Crystal record: Bi3PTe6 (R3m)

Bi3PTe6 was built from Bi3AsTe6 (R3m; itself a constructed crystal) by replacing As by P.

We optimised the atoms and lattice with plane-wave r2SCAN+rVV10 in VASP, keeping the symmetry. We then ran the hybrid HSE06 (VASP) on the result. For comparison we relaxed it with rev-vdW-DF2 (VASP).

Computing times, on virtual CPUs of a shared Intel Xeon server
Method | k-points | One run
r2SCAN+rVV10 (VASP) | 7×7×7 | 5.2 min on 16 CPUs
rev-vdW-DF2 (VASP) | 7×7×7 | 2.2 min on 6 CPUs
SCAN+rVV10 (VASP) | 7×7×7 | 17 min on 2 CPUs
HSE06 (VASP) | 4×4×4 | 33 min on 16 CPUs
PBEsol0 (VASP) | 4×4×4 | 27 min on 16 CPUs
One run is the wall time to compute the 10-atom cell from scratch, at fixed geometry with those k-points, plus any analysis of its bands, orbitals and charges, which differs between methods.

Spin-orbit coupling is left out of the properties listed below, though the crystal holds Bi and Te. The formation energy's elemental references include orthorhombic P.

Trigonal, R3m (No. 160, hexagonal axes), with a = 4.278 Å, c = 61.591 Å
P 3a (0, 0, 0.3953)
Te 3a (0, 0, 0.7972), 3a (0, 0, 0.7018), 3a (0, 0, 0.5898), 3a (0, 0, 0.3051), 3a (0, 0, 0.1935), 3a (0, 0, 0.0842)
Bi 3a (0, 0, 0.0010), 3a (0, 0, 0.8943), 3a (0, 0, 0.4928)

Bi has 6 Te at 3.04 to 3.24 Å.

Property | r2SCAN+rVV10 | HSE06 | rev-vdW-DF2
Band gap (eV) | 0.34 | 0.49 | 0.11
Formation energy (eV/atom) | −0.113 | n/a | −0.103
Volume per atom (Å³) | 32.53 | n/a | 32.21
Harmonic-mean electron mass (m_e) | 0.158 | n/a | n/a
Harmonic-mean hole mass (m_e) | 0.13 | n/a | n/a

In r2SCAN+rVV10 the gap is direct; the valence edge is mainly Te p; the conduction edge is mainly Te p and Bi p. The tight-binding model GFN1-xTB disagrees on the volume per atom, giving 27.80 Å³. The hybrid PBEsol0 in the program VASP disagrees on the band gap, giving 0.91 eV. mBJ in the program VASP has no result, as it failed a test of convergence.